Relaxed structures: Fm-3m Ac(111) on P63/mmc Ti(0001)

4 cells of Ac(111) on 7 of Ti(0001), with [01-1] along [5-4-10]; the film is strained by −3.1% and −3.1% in the plane and +1.6% along its normal. The learned potential PET-MAD placed the film on the substrate, for up to three pairs of terminations. DFT then relaxed up to 6 Å on each side of the interface, with the rest of the substrate held and the rest of the film rigid, and the same atoms of each slab alone.

The interface (Ac16Ti35), relaxed in r2SCAN+rVV10:
51
Lattice="-1.465 7.6124 0 -5.86 -5.0749 0 0 0 34.56" pbc="T T F"
Ti -5.869 -1.69 6.582
Ti -2.939 -1.69 6.582
Ti -4.404 0.847 6.582
Ti -1.474 0.847 6.582
Ti -5.869 3.385 6.582
Ti -2.939 3.385 6.582
Ti -1.474 5.922 6.582
Ti -5.86 -3.384 8.753
Ti -4.395 -0.847 8.753
Ti -1.465 -0.847 8.753
Ti -5.86 1.691 8.753
Ti -2.93 1.691 8.753
Ti -4.395 4.228 8.753
Ti -1.465 4.228 8.753
Ti -5.86 -1.692 11.113
Ti -2.93 -1.692 11.113
Ti -4.395 0.846 11.113
Ti -1.465 0.846 11.113
Ti -5.86 3.383 11.113
Ti -2.93 3.383 11.113
Ti -1.465 5.921 11.113
Ti -4.412 -0.853 13.448
Ti -5.856 1.675 13.431
Ti -2.922 1.693 13.45
Ti -4.401 4.232 13.431
Ti -1.457 4.227 13.439
Ti -5.875 -3.378 13.461
Ti -1.466 -0.84 13.501
Ti -4.352 0.842 15.64
Ti -5.876 3.324 15.604
Ti -2.943 3.441 15.619
Ti -5.873 -1.691 15.717
Ti -3.014 -1.73 15.67
Ti -1.468 0.902 15.716
Ti -1.395 5.873 15.678
Ac -1.655 -1.077 18.475
Ac -4.5 -3.687 18.634
Ac -5.331 0.135 18.572
Ac -2.373 2.674 18.598
Ac -3.139 0.437 21.762
Ac -6.768 1.826 21.805
Ac -3.763 4.308 21.829
Ac -6.034 -2.057 21.856
Ac -3.831 -1.684 25.13
Ac -0.901 0.853 25.13
Ac -4.564 2.122 25.13
Ac -1.634 4.659 25.13
Ac -4.583 -3.805 28.261
Ac -1.653 -1.268 28.261
Ac -5.316 0.001 28.261
Ac -2.386 2.539 28.261

The strained slab of Fm-3m Ac(111) alone (Ac16), relaxed in r2SCAN+rVV10:
16
Lattice="-1.465 7.6124 0 -5.86 -5.0749 0 0 0 23.04" pbc="T T F"
Ac -5.178 -0.271 6.632
Ac -5.923 3.54 6.623
Ac -2.998 6.079 6.615
Ac -2.257 2.273 6.656
Ac -5.907 -2.415 9.799
Ac -2.979 0.137 9.8
Ac -6.646 1.39 9.775
Ac -3.722 3.941 9.788
Ac -3.783 -2.01 13.13
Ac -0.853 0.527 13.13
Ac -4.516 1.796 13.13
Ac -1.586 4.333 13.13
Ac -5.268 -0.325 16.26
Ac -2.338 2.212 16.26
Ac -6 3.481 16.26
Ac -3.07 6.019 16.26
